Relaxed structures from a DFT study of the etch step (*Ge)SiH2F + H2O(g) → *GeH + SiH2F(OH)(g) (H2O breaking the last Si-Ge back bond) on Ge(111), with one H on each top Ge atom

They can include metastable forms, forms that only their symmetry keeps from distorting, and reference structures, such as a clean host or a free molecule. Many lattices were held, and may come from another functional. Learned potentials proposed many of the starting structures, and made any amorphous part.

A slab (1 F, 54 Ge, 19 H and 1 Si atoms), relaxed in r2SCAN+rVV10 with the first 27 atoms held:
75
Lattice="11.9997 0 0 -5.9999 10.3921 0 0 0 25" pbc="T T F"
H 0 0 6
H 4 0 6
H 8 0 6
H -2 3.464 6
H 2 3.464 6
H 6 3.464 6
H -4 6.928 6
H 0 6.928 6
H 4 6.928 6
Ge 0 0 7.541
Ge 4 0 7.541
Ge 8 0 7.541
Ge -2 3.464 7.541
Ge 2 3.464 7.541
Ge 6 3.464 7.541
Ge -4 6.928 7.541
Ge 0 6.928 7.541
Ge 4 6.928 7.541
Ge 0 2.309 8.358
Ge 4 2.309 8.358
Ge 8 2.309 8.358
Ge -2 5.773 8.358
Ge 2 5.773 8.358
Ge 6 5.773 8.358
Ge -4 9.237 8.358
Ge 0 9.237 8.358
Ge 4 9.237 8.358
Ge 0.017 2.317 10.798
Ge 4.013 2.314 10.795
Ge 8.017 2.311 10.796
Ge -1.984 5.779 10.797
Ge 2.013 5.777 10.796
Ge 6.016 5.775 10.796
Ge -3.985 9.243 10.797
Ge 0.012 9.243 10.795
Ge 4.016 9.242 10.796
Ge 2.017 1.159 11.618
Ge 6.016 1.16 11.612
Ge 10.021 1.158 11.615
Ge 0.017 4.624 11.623
Ge 4.016 4.622 11.613
Ge 8.02 4.621 11.613
Ge -1.984 8.087 11.616
Ge 2.016 8.088 11.607
Ge 6.018 8.085 11.612
Ge 2.013 8.084 14.049
Ge 2.015 1.154 14.062
Ge 6.011 1.154 14.055
Ge 10.015 1.154 14.059
Ge 0.016 4.621 14.07
Ge 4.012 4.619 14.056
Ge 8.017 4.615 14.057
Ge -1.982 8.081 14.06
Ge 6.016 8.081 14.057
Ge 8.014 0 14.838
Ge -1.983 3.461 14.849
Ge 6.015 3.463 14.84
Ge -3.982 6.924 14.843
Ge -5.985 10.39 14.846
Ge -1.985 10.389 14.846
Ge 2.016 3.462 14.851
Ge 0.019 6.931 14.851
Ge 4.012 6.929 14.854
H -1.988 3.456 16.399
H 2.026 3.459 16.4
H 6.017 3.456 16.391
H -3.984 6.923 16.394
H 0.017 6.94 16.399
H -5.983 10.388 16.397
H -1.98 10.39 16.396
H 2.012 10.387 16.388
Si 3.994 6.927 17.232
F 2.598 6.308 17.731
H 5.083 6.082 17.78
H 4.101 8.299 17.784

A slab (1 F, 54 Ge, 19 H and 1 Si atoms), relaxed in r2SCAN+rVV10 with the first 27 atoms held:
75
Lattice="11.9997 0 0 -5.9999 10.3921 0 0 0 25" pbc="T T F"
H 0 0 6
H 4 0 6
H 8 0 6
H -2 3.464 6
H 2 3.464 6
H 6 3.464 6
H -4 6.928 6
H 0 6.928 6
H 4 6.928 6
Ge 0 0 7.541
Ge 4 0 7.541
Ge 8 0 7.541
Ge -2 3.464 7.541
Ge 2 3.464 7.541
Ge 6 3.464 7.541
Ge -4 6.928 7.541
Ge 0 6.928 7.541
Ge 4 6.928 7.541
Ge 0 2.309 8.358
Ge 4 2.309 8.358
Ge 8 2.309 8.358
Ge -2 5.773 8.358
Ge 2 5.773 8.358
Ge 6 5.773 8.358
Ge -4 9.237 8.358
Ge 0 9.237 8.358
Ge 4 9.237 8.358
Ge -0.013 2.305 10.796
Ge 3.987 2.307 10.796
Ge 7.986 2.306 10.796
Ge -2.013 5.768 10.796
Ge 1.987 5.769 10.797
Ge 5.988 5.77 10.797
Ge -4.011 9.237 10.795
Ge -0.012 9.233 10.795
Ge 3.988 9.232 10.796
Ge 9.987 1.149 11.612
Ge 1.988 1.152 11.615
Ge 5.987 1.15 11.613
Ge -0.012 4.613 11.615
Ge 3.99 4.615 11.615
Ge 7.988 4.614 11.615
Ge -2.012 8.078 11.61
Ge 1.989 8.078 11.614
Ge 5.991 8.08 11.612
Ge 5.996 1.15 14.056
Ge 1.999 1.156 14.058
Ge 9.995 1.151 14.055
Ge -0.002 4.615 14.059
Ge 4 4.614 14.059
Ge 7.997 4.615 14.058
Ge -1.999 8.079 14.052
Ge 1.999 8.075 14.057
Ge 6 8.084 14.055
Ge 0 0.002 14.842
Ge 2 3.463 14.849
Ge 6.003 3.457 14.847
Ge 9.999 3.459 14.84
Ge -3.998 6.926 14.839
Ge -0.001 6.923 14.845
Ge -2.002 10.387 14.839
Ge 1.999 10.385 14.842
Ge 4.004 6.923 14.855
H 0.007 0.002 16.392
H 2.008 3.461 16.399
H 6.009 3.451 16.398
H 10.001 3.456 16.39
H -3.994 6.928 16.39
H -0.002 6.928 16.393
H -1.997 10.384 16.389
H 2.002 10.387 16.393
Si 4.029 6.969 17.232
H 4.158 8.358 17.736
H 5.123 6.135 17.786
F 2.638 6.377 17.776

A slab (1 F, 54 Ge, 19 H and 1 Si atoms), relaxed in r2SCAN+rVV10 with the first 27 atoms held:
75
Lattice="11.9997 0 0 -5.9999 10.3921 0 0 0 25" pbc="T T F"
H 0 0 6
H 4 0 6
H 8 0 6
H -2 3.464 6
H 2 3.464 6
H 6 3.464 6
H -4 6.928 6
H 0 6.928 6
H 4 6.928 6
Ge 0 0 7.541
Ge 4 0 7.541
Ge 8 0 7.541
Ge -2 3.464 7.541
Ge 2 3.464 7.541
Ge 6 3.464 7.541
Ge -4 6.928 7.541
Ge 0 6.928 7.541
Ge 4 6.928 7.541
Ge 0 2.309 8.358
Ge 4 2.309 8.358
Ge 8 2.309 8.358
Ge -2 5.773 8.358
Ge 2 5.773 8.358
Ge 6 5.773 8.358
Ge -4 9.237 8.358
Ge 0 9.237 8.358
Ge 4 9.237 8.358
Ge 0.005 2.307 10.796
Ge 4.005 2.305 10.796
Ge 8.005 2.308 10.796
Ge -1.995 5.772 10.796
Ge 2.005 5.77 10.796
Ge 6.006 5.772 10.796
Ge -3.995 9.235 10.797
Ge 0.004 9.235 10.796
Ge 4.005 9.237 10.796
Ge 2.006 1.152 11.616
Ge 6.007 1.152 11.615
Ge 10.005 1.153 11.615
Ge 0.006 4.616 11.615
Ge 4.007 4.615 11.611
Ge 8.007 4.617 11.616
Ge -1.994 8.081 11.617
Ge 2.006 8.08 11.611
Ge 6.005 8.081 11.615
Ge 2.012 1.149 14.06
Ge 6.01 1.149 14.059
Ge 10.015 1.152 14.059
Ge 0.012 4.615 14.059
Ge 4.013 4.616 14.054
Ge 8.014 4.616 14.059
Ge -1.989 8.08 14.061
Ge 2.015 8.078 14.055
Ge 6.012 8.08 14.06
Ge -1.987 3.46 14.846
Ge 2.015 3.46 14.841
Ge 6.014 3.46 14.841
Ge -3.988 6.923 14.848
Ge 0.014 6.924 14.842
Ge -5.987 10.388 14.85
Ge -1.988 10.388 14.849
Ge 2.016 10.388 14.841
Ge 4.013 6.922 14.865
H 0.014 0 16.398
H -1.985 3.458 16.396
H 2.017 3.464 16.393
H 6.019 3.454 16.392
H -3.988 6.918 16.398
H 0.015 6.918 16.393
H -1.987 10.385 16.399
H 2.019 10.383 16.393
Si 4.043 6.907 17.251
H 4.312 5.547 17.777
H 2.773 7.42 17.821
F 5.226 7.867 17.761

A slab (1 F, 54 Ge, 19 H and 1 Si atoms), relaxed in r2SCAN+rVV10 with the first 27 atoms held:
75
Lattice="11.9997 0 0 -5.9999 10.3921 0 0 0 27.5" pbc="T T F"
H 0 0 6
H 4 0 6
H 8 0 6
H -2 3.464 6
H 2 3.464 6
H 6 3.464 6
H -4 6.928 6
H 0 6.928 6
H 4 6.928 6
Ge 0 0 7.541
Ge 4 0 7.541
Ge 8 0 7.541
Ge -2 3.464 7.541
Ge 2 3.464 7.541
Ge 6 3.464 7.541
Ge -4 6.928 7.541
Ge 0 6.928 7.541
Ge 4 6.928 7.541
Ge 0 2.309 8.358
Ge 4 2.309 8.358
Ge 8 2.309 8.358
Ge -2 5.773 8.358
Ge 2 5.773 8.358
Ge 6 5.773 8.358
Ge -4 9.237 8.358
Ge 0 9.237 8.358
Ge 4 9.237 8.358
Ge 0.006 2.313 10.796
Ge 4.007 2.31 10.794
Ge 8.007 2.31 10.795
Ge -1.993 5.774 10.796
Ge 2.005 5.775 10.796
Ge 6.008 5.773 10.795
Ge -3.988 9.239 10.794
Ge 0.013 9.239 10.794
Ge 4.013 9.24 10.796
Ge 2.008 1.156 11.611
Ge 6.009 1.155 11.613
Ge 10.009 1.156 11.616
Ge 0.008 4.62 11.621
Ge 4.008 4.619 11.61
Ge 8.009 4.618 11.616
Ge -1.985 8.084 11.612
Ge 2.014 8.085 11.613
Ge 6.014 8.083 11.609
Ge 2.019 1.163 14.053
Ge 6.016 1.158 14.056
Ge 10.018 1.159 14.06
Ge 0.019 4.624 14.067
Ge 4.017 4.623 14.052
Ge 8.018 4.62 14.061
Ge -1.978 8.086 14.053
Ge 2.018 8.087 14.056
Ge 6.019 8.086 14.05
Ge 0.022 0.004 14.84
Ge 4.017 0.002 14.841
Ge 8.019 0.004 14.847
Ge 6.017 3.467 14.846
Ge -3.978 6.932 14.839
Ge -1.98 3.467 14.852
Ge 2.021 3.469 14.853
Ge 0.02 6.933 14.855
Ge 4.02 6.931 14.852
H 4.016 -0.001 16.391
H 8.015 0.001 16.397
H -1.984 3.461 16.402
H 2.029 3.461 16.402
H 6.016 3.459 16.396
H -3.982 6.934 16.39
H 0.013 6.939 16.402
H -5.973 10.391 16.39
Si 4.037 6.952 17.225
H 5.137 6.119 17.77
F 2.651 6.338 17.757
H 4.149 8.334 17.75

A slab (1 F, 54 Ge, 21 H, 1 O and 1 Si atoms), relaxed in r2SCAN+rVV10 with the first 27 atoms held:
78
Lattice="11.9997 0 0 -5.9999 10.3921 0 0 0 27.5" pbc="T T F"
H 0 0 6
H 4 0 6
H 8 0 6
H -2 3.464 6
H 2 3.464 6
H 6 3.464 6
H -4 6.928 6
H 0 6.928 6
H 4 6.928 6
Ge 0 0 7.541
Ge 4 0 7.541
Ge 8 0 7.541
Ge -2 3.464 7.541
Ge 2 3.464 7.541
Ge 6 3.464 7.541
Ge -4 6.928 7.541
Ge 0 6.928 7.541
Ge 4 6.928 7.541
Ge 0 2.309 8.358
Ge 4 2.309 8.358
Ge 8 2.309 8.358
Ge -2 5.773 8.358
Ge 2 5.773 8.358
Ge 6 5.773 8.358
Ge -4 9.237 8.358
Ge 0 9.237 8.358
Ge 4 9.237 8.358
Ge -0.006 2.306 10.793
Ge 3.998 2.318 10.797
Ge 7.999 2.308 10.794
Ge -2.003 5.774 10.793
Ge 2.003 5.768 10.8
Ge 5.992 5.769 10.8
Ge -4.003 9.232 10.791
Ge -0.004 9.232 10.793
Ge 3.997 9.234 10.795
Ge 2.001 1.151 11.592
Ge 5.998 1.152 11.598
Ge 9.998 1.15 11.618
Ge -0.002 4.617 11.606
Ge 8 4.619 11.61
Ge -2.002 8.081 11.617
Ge 1.999 8.078 11.61
Ge 5.999 8.079 11.611
Ge 3.999 4.619 11.656
Ge 2 1.139 14.025
Ge 6.002 1.147 14.036
Ge -0.01 4.619 14.047
Ge 10.003 1.15 14.063
Ge 3.996 4.623 14.119
Ge 8.006 4.623 14.051
Ge -2.003 8.076 14.06
Ge 2.01 8.075 14.052
Ge 5.987 8.072 14.052
Ge 4.003 -0.001 14.826
Ge 1.978 3.438 14.824
Ge 6.019 3.45 14.833
Ge 9.999 3.46 14.845
Ge 0.006 6.926 14.842
Ge -5.99 10.383 14.833
Ge 1.997 10.387 14.833
Ge 3.998 6.931 14.91
Ge 7.993 6.928 14.851
H 0.057 0.021 16.38
H 4.001 0.02 16.378
H 7.973 0.007 16.383
H 1.901 3.374 16.376
H 6.097 3.397 16.384
H -1.992 3.47 16.395
H 0.012 6.918 16.392
H 8.002 6.921 16.399
Si 4.027 7.397 17.243
H 4.134 8.878 17.318
H 3.49 3.794 17.409
O 3.926 4.566 17.788
H 4.858 4.329 17.85
F 5.369 6.845 17.931
H 2.817 6.976 17.973

A slab (1 F, 54 Ge, 21 H, 1 O and 1 Si atoms), relaxed in r2SCAN+rVV10 with the first 27 atoms held:
78
Lattice="11.9997 0 0 -5.9999 10.3921 0 0 0 27.5" pbc="T T F"
H 0 0 6
H 4 0 6
H 8 0 6
H -2 3.464 6
H 2 3.464 6
H 6 3.464 6
H -4 6.928 6
H 0 6.928 6
H 4 6.928 6
Ge 0 0 7.541
Ge 4 0 7.541
Ge 8 0 7.541
Ge -2 3.464 7.541
Ge 2 3.464 7.541
Ge 6 3.464 7.541
Ge -4 6.928 7.541
Ge 0 6.928 7.541
Ge 4 6.928 7.541
Ge 0 2.309 8.358
Ge 4 2.309 8.358
Ge 8 2.309 8.358
Ge -2 5.773 8.358
Ge 2 5.773 8.358
Ge 6 5.773 8.358
Ge -4 9.237 8.358
Ge 0 9.237 8.358
Ge 4 9.237 8.358
Ge -0.002 2.304 10.794
Ge 3.996 2.312 10.798
Ge 7.999 2.304 10.794
Ge -2.002 5.765 10.795
Ge 2 5.766 10.799
Ge 5.994 5.766 10.8
Ge -4.001 9.23 10.793
Ge -0.003 9.23 10.79
Ge 4 9.232 10.794
Ge 1.999 1.147 11.606
Ge 5.997 1.147 11.602
Ge 10 1.148 11.613
Ge -0.001 4.611 11.616
Ge 3.998 4.614 11.643
Ge 7.997 4.611 11.616
Ge -2 8.075 11.608
Ge 1.999 8.077 11.607
Ge 6 8.076 11.613
Ge 1.998 1.147 14.046
Ge 5.999 1.141 14.041
Ge -1.994 8.076 14.049
Ge 1.995 8.077 14.047
Ge 10 1.146 14.056
Ge -0.003 4.609 14.059
Ge 3.986 4.617 14.098
Ge 8.007 4.618 14.061
Ge 5.999 8.076 14.055
Ge 6.007 3.448 14.825
Ge 10.001 3.453 14.849
Ge -3.993 6.93 14.84
Ge 0.003 6.918 14.844
Ge 3.997 6.938 14.848
Ge -2 10.386 14.833
Ge 2 10.383 14.838
Ge 6.003 10.384 14.842
Ge 1.986 3.445 14.861
H 4.009 0.002 16.383
H 1.968 3.421 16.408
H 6.054 3.389 16.382
H 10.003 3.455 16.399
H -3.972 6.94 16.388
H 0.007 6.923 16.393
H 3.983 6.99 16.389
H -5.989 10.388 16.392
H 1.993 10.385 16.388
H 4.412 3.804 17.422
H 6.189 5.886 17.884
O 4.027 4.488 17.98
Si 5.063 5.479 18.755
H 4.269 6.612 19.253
F 5.719 4.738 20.004

A slab (1 F, 54 Ge, 21 H, 1 O and 1 Si atoms), relaxed in r2SCAN+rVV10 with the first 27 atoms held:
78
Lattice="11.9997 0 0 -5.9999 10.3921 0 0 0 27.5" pbc="T T F"
H 0 0 6
H 4 0 6
H 8 0 6
H -2 3.464 6
H 2 3.464 6
H 6 3.464 6
H -4 6.928 6
H 0 6.928 6
H 4 6.928 6
Ge 0 0 7.541
Ge 4 0 7.541
Ge 8 0 7.541
Ge -2 3.464 7.541
Ge 2 3.464 7.541
Ge 6 3.464 7.541
Ge -4 6.928 7.541
Ge 0 6.928 7.541
Ge 4 6.928 7.541
Ge 0 2.309 8.358
Ge 4 2.309 8.358
Ge 8 2.309 8.358
Ge -2 5.773 8.358
Ge 2 5.773 8.358
Ge 6 5.773 8.358
Ge -4 9.237 8.358
Ge 0 9.237 8.358
Ge 4 9.237 8.358
Ge -0.005 2.302 10.795
Ge 3.999 2.304 10.794
Ge 7.997 2.305 10.792
Ge -1.999 5.76 10.795
Ge 1.993 5.761 10.799
Ge 5.991 5.768 10.799
Ge -4.009 9.223 10.792
Ge 0.006 9.231 10.793
Ge 3.996 9.225 10.799
Ge 1.999 1.141 11.591
Ge 6.001 1.148 11.611
Ge 9.996 1.145 11.607
Ge -0.003 4.606 11.634
Ge 3.995 4.611 11.625
Ge 7.995 4.613 11.611
Ge -2 8.074 11.588
Ge 2.001 8.068 11.624
Ge 5.995 8.073 11.635
Ge 2.014 1.164 14.024
Ge -1.978 8.084 14.022
Ge 6.006 1.151 14.055
Ge 9.989 1.153 14.05
Ge -0.003 4.613 14.083
Ge 3.994 4.633 14.071
Ge 7.995 4.602 14.055
Ge 2.02 8.059 14.069
Ge 5.992 8.073 14.091
Ge 0.012 0.019 14.808
Ge -3.971 6.922 14.804
Ge 0.001 6.928 14.85
Ge -2 10.386 14.82
Ge 2.002 10.375 14.843
Ge 2.003 3.455 14.852
Ge 5.991 3.461 14.85
Ge 9.995 3.456 14.855
Ge 4.013 6.925 14.934
H 8.012 0.001 16.393
H 0.026 0.092 16.369
H 2.006 3.374 16.395
H 9.981 3.442 16.405
H 6.013 3.455 16.4
H -3.903 6.899 16.365
H -0.058 6.965 16.393
H -2.015 10.374 16.37
F 2.291 5.899 17.276
Si 3.691 6.732 17.297
H 6.659 7.586 17.33
H 5.894 8.912 17.307
O 5.854 8.011 17.657
H 4.626 5.829 17.995
H 3.346 7.984 17.996

A slab (1 F, 54 Ge, 21 H, 1 O and 1 Si atoms), relaxed in r2SCAN+rVV10 with the first 27 atoms held:
78
Lattice="11.9997 0 0 -5.9999 10.3921 0 0 0 27.5" pbc="T T F"
H 0 0 6
H 4 0 6
H 8 0 6
H -2 3.464 6
H 2 3.464 6
H 6 3.464 6
H -4 6.928 6
H 0 6.928 6
H 4 6.928 6
Ge 0 0 7.541
Ge 4 0 7.541
Ge 8 0 7.541
Ge -2 3.464 7.541
Ge 2 3.464 7.541
Ge 6 3.464 7.541
Ge -4 6.928 7.541
Ge 0 6.928 7.541
Ge 4 6.928 7.541
Ge 0 2.309 8.358
Ge 4 2.309 8.358
Ge 8 2.309 8.358
Ge -2 5.773 8.358
Ge 2 5.773 8.358
Ge 6 5.773 8.358
Ge -4 9.237 8.358
Ge 0 9.237 8.358
Ge 4 9.237 8.358
Ge -0.006 2.305 10.795
Ge 3.997 2.306 10.792
Ge 7.996 2.305 10.79
Ge -1.998 5.761 10.795
Ge 1.993 5.765 10.799
Ge 5.991 5.774 10.799
Ge -4.012 9.225 10.794
Ge 0.001 9.229 10.794
Ge 3.996 9.227 10.801
Ge 1.998 1.143 11.594
Ge 5.998 1.148 11.606
Ge 9.993 1.148 11.605
Ge -0.001 4.609 11.635
Ge 3.995 4.613 11.618
Ge 7.994 4.614 11.602
Ge -2.004 8.074 11.593
Ge 1.999 8.071 11.627
Ge 5.992 8.076 11.646
Ge 5.999 1.149 14.048
Ge 9.992 1.15 14.045
Ge 1.997 1.157 14.027
Ge 7.994 4.599 14.043
Ge -1.982 8.084 14.026
Ge 0.001 4.616 14.084
Ge 3.99 4.63 14.063
Ge 2.009 8.066 14.076
Ge 5.99 8.091 14.105
Ge 0.002 0.026 14.845
Ge 5.99 3.46 14.836
Ge 9.995 3.454 14.84
Ge -3.977 6.916 14.796
Ge -2.008 10.389 14.817
Ge 1.999 10.384 14.842
Ge 2.003 3.45 14.852
Ge -0.006 6.928 14.86
Ge 4.008 6.924 14.919
H 8.005 0.01 16.392
H 0.011 0.084 16.389
H 2.013 3.38 16.396
H 9.975 3.446 16.391
H 6.014 3.457 16.387
H -3.892 6.875 16.359
H -0.069 6.966 16.404
H -2.012 10.376 16.369
H 6.759 7.598 17.229
F 2.243 5.911 17.287
Si 3.672 6.683 17.27
O 5.963 8.004 17.604
H 4.596 5.745 17.946
H 3.426 7.925 18.031
H 6.108 8.004 18.556

A slab (1 F, 54 Ge, 21 H, 1 O and 1 Si atoms), relaxed in r2SCAN+rVV10 with the first 27 atoms held:
78
Lattice="11.9997 0 0 -5.9999 10.3921 0 0 0 27.5" pbc="T T F"
H 0 0 6
H 4 0 6
H 8 0 6
H -2 3.464 6
H 2 3.464 6
H 6 3.464 6
H -4 6.928 6
H 0 6.928 6
H 4 6.928 6
Ge 0 0 7.541
Ge 4 0 7.541
Ge 8 0 7.541
Ge -2 3.464 7.541
Ge 2 3.464 7.541
Ge 6 3.464 7.541
Ge -4 6.928 7.541
Ge 0 6.928 7.541
Ge 4 6.928 7.541
Ge 0 2.309 8.358
Ge 4 2.309 8.358
Ge 8 2.309 8.358
Ge -2 5.773 8.358
Ge 2 5.773 8.358
Ge 6 5.773 8.358
Ge -4 9.237 8.358
Ge 0 9.237 8.358
Ge 4 9.237 8.358
Ge 0.008 2.319 10.797
Ge 3.999 2.316 10.797
Ge 8.004 2.317 10.783
Ge -1.995 5.788 10.797
Ge 2.003 5.782 10.794
Ge 6.007 5.787 10.795
Ge -3.992 9.249 10.805
Ge -0.003 9.242 10.798
Ge 4.009 9.243 10.796
Ge 2.004 1.163 11.638
Ge 6.007 1.163 11.597
Ge 10.004 1.164 11.595
Ge 0.005 4.628 11.612
Ge 4.007 4.628 11.607
Ge 8.007 4.622 11.594
Ge -1.997 8.091 11.647
Ge 2.005 8.091 11.607
Ge 6.011 8.093 11.63
Ge 6.002 1.156 14.033
Ge 10.004 1.161 14.029
Ge 4.011 4.622 14.049
Ge 8.007 4.618 14.025
Ge 2.006 8.087 14.049
Ge 2.007 1.16 14.091
Ge 0.003 4.625 14.055
Ge -1.999 8.09 14.103
Ge 6.017 8.087 14.081
Ge 8.007 0.01 14.821
Ge 11.988 0.014 14.85
Ge -1.999 3.463 14.826
Ge 2.007 3.479 14.848
Ge 6.016 3.462 14.825
Ge 4.019 0.014 14.866
Ge 0.013 6.93 14.854
Ge 4.006 6.93 14.85
Ge 8.009 6.902 14.86
H 8.014 0.015 16.373
H 4.107 0.071 16.407
H 11.895 0.061 16.394
H 2.011 3.496 16.401
H 6.027 3.461 16.377
H 9.994 3.454 16.377
H 8.003 6.765 16.397
H 0.045 6.91 16.404
Si 4.065 6.965 17.23
O -3.941 9.089 17.424
H -4.789 8.662 17.603
F 5.433 7.7 17.697
H 4.092 5.609 17.83
H 2.95 7.749 17.812
H -4.038 9.976 17.785

A slab (1 F, 54 Ge, 21 H, 1 O and 1 Si atoms), relaxed in r2SCAN+rVV10 with the first 27 atoms held:
78
Lattice="11.9997 0 0 -5.9999 10.3921 0 0 0 27.5" pbc="T T F"
H 0 0 6
H 4 0 6
H 8 0 6
H -2 3.464 6
H 2 3.464 6
H 6 3.464 6
H -4 6.928 6
H 0 6.928 6
H 4 6.928 6
Ge 0 0 7.541
Ge 4 0 7.541
Ge 8 0 7.541
Ge -2 3.464 7.541
Ge 2 3.464 7.541
Ge 6 3.464 7.541
Ge -4 6.928 7.541
Ge 0 6.928 7.541
Ge 4 6.928 7.541
Ge 0 2.309 8.358
Ge 4 2.309 8.358
Ge 8 2.309 8.358
Ge -2 5.773 8.358
Ge 2 5.773 8.358
Ge 6 5.773 8.358
Ge -4 9.237 8.358
Ge 0 9.237 8.358
Ge 4 9.237 8.358
Ge 0.003 2.308 10.794
Ge 4.003 2.31 10.797
Ge 8.005 2.31 10.795
Ge -1.995 5.776 10.792
Ge 2.007 5.768 10.797
Ge 6 5.77 10.798
Ge -3.996 9.237 10.795
Ge 0.004 9.237 10.795
Ge 4.005 9.237 10.795
Ge 2.004 1.154 11.613
Ge 6.005 1.154 11.609
Ge 10.004 1.153 11.615
Ge 0.003 4.618 11.607
Ge 4.005 4.614 11.634
Ge 8.007 4.621 11.607
Ge -1.996 8.083 11.613
Ge 2.006 8.079 11.607
Ge 6.005 8.08 11.612
Ge 6.005 1.154 14.049
Ge 0.005 4.615 14.046
Ge 8.009 4.621 14.046
Ge 2.004 8.079 14.049
Ge 2.002 1.157 14.055
Ge 10.006 1.155 14.059
Ge 4.001 4.608 14.085
Ge -1.997 8.083 14.055
Ge 6.005 8.079 14.055
Ge 4.006 0.003 14.838
Ge -1.993 3.466 14.838
Ge 6.022 3.461 14.841
Ge -3.993 6.925 14.847
Ge 0.004 6.923 14.834
Ge -5.993 10.389 14.846
Ge 2.006 10.389 14.835
Ge 1.992 3.461 14.86
Ge 4.007 6.926 14.858
H 4.012 0 16.39
H 6.082 3.438 16.388
H -1.994 3.466 16.389
H 1.956 3.453 16.402
H -3.994 6.92 16.397
H 0.004 6.92 16.385
H -5.99 10.388 16.396
H 2.001 10.38 16.387
Si 3.963 6.918 17.23
F 5.172 5.981 17.763
H 2.705 6.349 17.765
H 4.192 8.27 17.794
H 4.364 2.551 18.228
O 3.912 3.398 18.161
H 4.619 4.054 18.156

A free molecule (1 F, 3 H, 1 O and 1 Si atoms), relaxed in r2SCAN+rVV10:
6
pbc="F F F"
Si 0.267 0.276 -0.084
H 1.036 1.097 0.862
H 1.103 -0.521 -1.007
F -0.592 1.26 -0.998
O -0.704 -0.671 0.815
H -1.11 -1.441 0.412
